Relaxed structures: I41/a CaMoO4(001) on P21 HfZrO4(001) [ferroelectric hafnia (100)]

1 cell of CaMoO4(001) on 1 of HfZrO4(001), with [010] along [100]; the film is strained by −2.9% and −3.3% in the plane and +2.5% along its normal. The learned potential PET-MAD placed the film on the substrate, for up to three pairs of terminations. DFT then relaxed up to 6 Å on each side of the interface, with the rest of the substrate held and the rest of the film rigid, and the same atoms of each slab alone.

The strained slab of I41/a CaMoO4(001) alone (7 Ca, 7 Mo and 28 O atoms), relaxed in r2SCAN+rVV10:
42
Lattice="5.0394 0 0 0 5.0603 0 0 0 33.6" pbc="T T F"
O 4.661 1.346 7.152
O 2.96 3.671 7.152
Mo 3.81 2.508 8.146
Ca 1.29 5.037 8.17
O 2.543 1.647 9.076
O 0.038 3.367 9.078
O 0.003 0.802 10.036
O 2.58 4.211 10.035
Ca 1.29 2.507 10.995
Mo 3.81 5.037 11.008
O 3.01 1.221 11.979
O 4.612 3.796 11.983
O 0.48 1.207 12.921
O 2.103 3.809 12.916
Ca 3.81 2.507 13.905
Mo 1.291 5.036 13.904
O 2.523 0.785 14.887
O 0.067 4.219 14.892
O 0.068 1.689 15.814
O 2.521 3.314 15.817
Mo 1.29 2.506 16.803
Ca 3.811 5.035 16.801
O 2.104 1.279 17.79
O 0.48 3.738 17.786
O 4.623 1.279 18.709
O 3 3.738 18.714
Mo 3.811 2.506 19.697
Ca 1.29 5.037 19.698
O 2.587 1.689 20.686
O 0.003 3.315 20.68
O 0.016 0.774 21.63
O 2.57 4.23 21.629
Ca 1.29 2.505 22.617
Mo 3.81 5.037 22.6
O 2.989 1.213 23.569
O 4.628 3.799 23.569
O 0.437 1.242 24.554
O 2.141 3.768 24.557
Ca 3.807 2.503 25.441
Mo 1.287 5.034 25.49
O 2.453 0.835 26.473
O 0.115 4.176 26.47

The interface (7 Ca, 8 Hf, 7 Mo, 60 O and 8 Zr atoms), relaxed in r2SCAN+rVV10:
90
Lattice="5.0394 0 0 0 5.0603 0 0 0 53.76" pbc="T T F"
O 0.007 1.216 6.551
O 2.485 3.902 6.741
Hf 1.207 2.496 7.48
Hf 3.809 0.032 7.663
O 2.71 1.572 8.347
O 0.101 3.769 8.588
O 0.096 1.246 9.134
O 2.776 4.206 9.476
Zr 3.832 2.51 10.091
Zr 1.189 0.005 10.382
O 2.172 1.769 10.972
O 4.861 3.786 11.406
O 4.843 1.26 11.71
O 2.172 4.335 12.189
Hf 1.163 2.516 12.71
Hf 3.87 5.046 13.046
O 2.861 1.805 13.568
O 0.201 3.782 14.094
O 0.192 1.254 14.263
O 2.894 4.362 14.806
Zr 3.859 2.51 15.336
Zr 1.175 5.04 15.667
O 2.14 1.832 16.197
O 4.842 3.784 16.74
O 4.833 1.252 16.91
O 2.173 4.335 17.435
Hf 1.164 2.516 17.957
Hf 3.871 5.046 18.293
O 2.862 1.805 18.815
O 0.202 3.782 19.34
O 0.193 1.254 19.51
O 2.895 4.362 20.053
Zr 3.86 2.51 20.583
Zr 1.176 5.04 20.914
O 2.141 1.832 21.444
O 4.846 3.788 21.958
O 4.839 1.254 22.196
O 2.189 4.312 22.666
Hf 1.169 2.53 23.216
Hf 3.849 5.049 23.548
O 2.808 1.748 24.112
O 0.176 3.805 24.529
O 0.162 1.271 24.855
O 2.823 4.261 25.285
Zr 3.863 2.543 25.885
Zr 1.186 0.001 26.163
O 2.381 1.601 26.866
O 4.874 3.836 27.111
O 0.043 1.364 27.603
O 2.114 4.044 27.934
Mo 1.174 2.592 28.5
Ca 3.804 0.009 28.919
O 2.321 1.775 29.561
O 0.025 3.195 29.706
O 5.006 0.717 30.8
O 2.495 4.301 30.811
Ca 3.747 2.511 31.686
Mo 1.229 5.035 31.789
O 2.025 1.27 32.705
O 0.424 3.756 32.718
O 4.556 1.21 33.629
O 2.934 3.812 33.635
Ca 1.224 2.513 34.618
Mo 3.745 5.044 34.617
O 2.521 0.8 35.606
O 4.976 4.235 35.6
O 4.975 1.705 36.531
O 2.522 3.331 36.527
Mo 3.744 2.513 37.516
Ca 1.225 5.044 37.514
O 2.933 1.281 38.5
O 4.557 3.74 38.504
O 0.414 1.282 39.428
O 2.037 3.74 39.422
Mo 1.225 2.514 40.41
Ca 3.744 5.043 40.411
O 2.457 1.704 41.393
O 0.001 3.33 41.399
O 5.024 0.789 42.342
O 2.47 4.245 42.344
Ca 3.743 2.514 43.331
Mo 1.224 5.043 43.313
O 2.042 1.221 44.282
O 0.403 3.806 44.283
O 4.595 1.251 45.27
O 2.891 3.778 45.267
Ca 1.222 2.516 46.154
Mo 3.74 5.045 46.203
O 2.568 0.843 47.184
O 4.907 4.184 47.186
